Relaxed structures from a DFT study of Mo on Al's site in NiAl (Pm-3m)

They can include metastable forms and reference structures, such as a clean host or a free molecule. Learned potentials proposed many of the starting structures, and made any amorphous part.

A periodic cell (Al63MoNi64), relaxed in r2SCAN:
128
Lattice="11.4544 0 0 0 11.4544 0 0 0 11.4544" pbc="T T T"
Ni 5.73 5.73 -0.001
Ni 8.588 5.73 -0.001
Ni 5.73 8.588 -0.001
Ni 8.588 8.588 -0.001
Mo 1.432 1.432 1.432
Al 4.313 1.432 1.432
Al 7.159 1.432 1.432
Al 10.005 1.432 1.432
Al 1.432 4.313 1.432
Al 4.3 4.3 1.432
Al 7.159 4.298 1.432
Al 10.018 4.3 1.432
Al 1.432 7.159 1.432
Al 4.298 7.159 1.432
Al 7.159 7.159 1.432
Al 10.02 7.159 1.432
Al 1.432 10.005 1.432
Al 4.3 10.018 1.432
Al 7.159 10.02 1.432
Al 10.018 10.018 1.432
Ni 2.872 2.872 2.872
Ni 5.739 2.868 2.868
Ni 8.579 2.868 2.868
Ni 11.446 2.872 2.872
Ni 2.868 5.739 2.868
Ni 5.73 5.73 2.864
Ni 8.588 5.73 2.864
Ni 11.45 5.739 2.868
Ni 2.868 8.579 2.868
Ni 5.73 8.588 2.864
Ni 8.588 8.588 2.864
Ni 11.45 8.579 2.868
Ni 2.872 11.446 2.872
Ni 11.446 11.446 2.872
Ni 5.739 11.45 2.868
Ni 8.579 11.45 2.868
Al 1.432 1.432 4.313
Al 4.3 1.432 4.3
Al 7.159 1.432 4.298
Al 10.018 1.432 4.3
Al 1.432 4.3 4.3
Al 4.301 4.301 4.301
Al 7.159 4.3 4.3
Al 10.017 4.301 4.301
Al 1.432 7.159 4.298
Al 4.3 7.159 4.3
Al 7.159 7.159 4.3
Al 10.018 7.159 4.3
Al 1.432 10.018 4.3
Al 4.301 10.017 4.301
Al 7.159 10.018 4.3
Al 10.017 10.017 4.301
Ni 5.73 -0.001 5.73
Ni 8.588 -0.001 5.73
Ni 2.868 2.868 5.739
Ni 5.73 2.864 5.73
Ni 8.588 2.864 5.73
Ni 11.45 2.868 5.739
Ni -0.001 5.73 5.73
Ni 2.864 5.73 5.73
Ni 5.727 5.727 5.727
Ni 8.591 5.727 5.727
Ni -0.001 8.588 5.73
Ni 2.864 8.588 5.73
Ni 5.727 8.591 5.727
Ni 8.591 8.591 5.727
Ni 2.868 11.45 5.739
Ni 11.45 11.45 5.739
Al 1.432 1.432 7.159
Al 4.298 1.432 7.159
Al 7.159 1.432 7.159
Al 10.02 1.432 7.159
Al 1.432 4.298 7.159
Al 4.3 4.3 7.159
Al 7.159 4.3 7.159
Al 10.018 4.3 7.159
Al 1.432 7.159 7.159
Al 4.3 7.159 7.159
Al 7.159 7.159 7.159
Al 10.018 7.159 7.159
Al 1.432 10.02 7.159
Al 4.3 10.018 7.159
Al 7.159 10.018 7.159
Al 10.018 10.018 7.159
Ni 5.73 -0.001 8.588
Ni 8.588 -0.001 8.588
Ni 2.868 2.868 8.579
Ni 5.73 2.864 8.588
Ni 8.588 2.864 8.588
Ni 11.45 2.868 8.579
Ni -0.001 5.73 8.588
Ni 2.864 5.73 8.588
Ni 5.727 5.727 8.591
Ni 8.591 5.727 8.591
Ni -0.001 8.588 8.588
Ni 2.864 8.588 8.588
Ni 5.727 8.591 8.591
Ni 8.591 8.591 8.591
Ni 2.868 11.45 8.579
Ni 11.45 11.45 8.579
Al 1.432 1.432 10.005
Al 4.3 1.432 10.018
Al 7.159 1.432 10.02
Al 10.018 1.432 10.018
Al 1.432 4.3 10.018
Al 4.301 4.301 10.017
Al 7.159 4.3 10.018
Al 10.017 4.301 10.017
Al 1.432 7.159 10.02
Al 4.3 7.159 10.018
Al 7.159 7.159 10.018
Al 10.018 7.159 10.018
Al 1.432 10.018 10.018
Al 4.301 10.017 10.017
Al 7.159 10.018 10.018
Al 10.017 10.017 10.017
Ni 2.872 2.872 11.446
Ni 11.446 2.872 11.446
Ni 2.872 11.446 11.446
Ni 11.446 11.446 11.446
Ni 5.739 2.868 11.45
Ni 8.579 2.868 11.45
Ni 2.868 5.739 11.45
Ni 11.45 5.739 11.45
Ni 2.868 8.579 11.45
Ni 11.45 8.579 11.45
Ni 5.739 11.45 11.45
Ni 8.579 11.45 11.45
